Relaxed structures: Fm-3m NaH(100) on I4/mmm Sr4As2O(001)

2 cells of NaH(100) on 1 of Sr4As2O(001), with [010] along [010]; the film is strained by +1.7% and +1.7% in the plane and −0.4% along its normal. The learned potential PET-MAD placed the film on the substrate, for up to three pairs of terminations. DFT then relaxed up to 6 Å on each side of the interface, with the rest of the substrate held and the rest of the film rigid, and the same atoms of each slab alone.

The interface (6 As, 16 H, 16 Na, 3 O and 12 Sr atoms), relaxed in r2SCAN+rVV10:
53
Lattice="4.8388 0 0 0 4.8388 0 0 0 56" pbc="T T F"
Sr 0.001 0.007 7.29
As 2.416 2.415 7.823
O 0 4.838 9.894
Sr 2.418 0 10.02
Sr 4.836 2.42 10.022
As 2.419 2.419 12.279
Sr 0 0 12.888
Sr 2.419 2.419 15.39
As 0 0 16
Sr 2.419 0 18.215
Sr 0 2.419 18.215
O 2.419 2.419 18.215
As 0 0 20.43
Sr 2.419 2.419 21.039
Sr 0 0 23.541
As 2.419 2.419 24.151
Sr 0 2.411 26.377
O 0.006 4.83 26.446
Sr 2.426 4.837 26.377
As 2.415 2.42 28.63
Sr 0.039 4.796 29.082
H 0.165 4.667 31.712
Na 0.227 2.241 32.017
Na 2.593 4.604 32.032
H 2.636 2.195 32.343
H 0.208 2.215 34.497
Na 2.627 2.205 34.513
Na 0.196 4.637 34.504
H 2.617 4.624 34.498
Na 0.203 2.209 36.874
H 2.622 2.209 36.874
H 0.203 4.628 36.874
Na 2.622 4.628 36.874
H 0.203 2.209 39.244
Na 2.622 2.209 39.244
Na 0.203 4.628 39.244
H 2.622 4.628 39.244
Na 0.203 2.209 41.614
H 2.622 2.209 41.614
H 0.203 4.628 41.614
Na 2.622 4.628 41.614
H 0.203 2.209 43.985
Na 2.622 2.209 43.985
Na 0.203 4.628 43.985
H 2.622 4.628 43.985
Na 0.213 2.216 46.348
H 2.622 2.213 46.344
H 0.202 4.633 46.344
Na 2.632 4.635 46.348
H 0.198 2.208 48.728
Na 2.623 2.209 48.705
Na 0.203 4.628 48.705
H 2.618 4.628 48.728

The strained slab of Fm-3m NaH(100) alone (16 H and 16 Na atoms), relaxed in r2SCAN+rVV10:
32
Lattice="4.8388 0 0 0 4.8388 0 0 0 30.24" pbc="T T F"
Na 0.214 2.201 6.841
H 2.626 2.2 6.824
H 0.207 4.618 6.824
Na 2.63 4.614 6.847
H 0.208 2.204 9.212
Na 2.629 2.201 9.207
Na 0.211 4.619 9.215
H 2.625 4.619 9.213
Na 0.211 2.198 11.562
H 2.63 2.198 11.562
H 0.211 4.618 11.562
Na 2.63 4.618 11.562
H 0.211 2.198 13.932
Na 2.63 2.198 13.932
Na 0.211 4.618 13.932
H 2.63 4.618 13.932
Na 0.211 2.198 16.303
H 2.63 2.198 16.303
H 0.211 4.618 16.303
Na 2.63 4.618 16.303
H 0.211 2.198 18.673
Na 2.63 2.198 18.673
Na 0.211 4.618 18.673
H 2.63 4.618 18.673
Na 0.221 2.205 21.036
H 2.63 2.202 21.032
H 0.21 4.622 21.032
Na 2.64 4.624 21.036
H 0.206 2.197 23.416
Na 2.631 2.198 23.393
Na 0.211 4.617 23.393
H 2.626 4.617 23.416
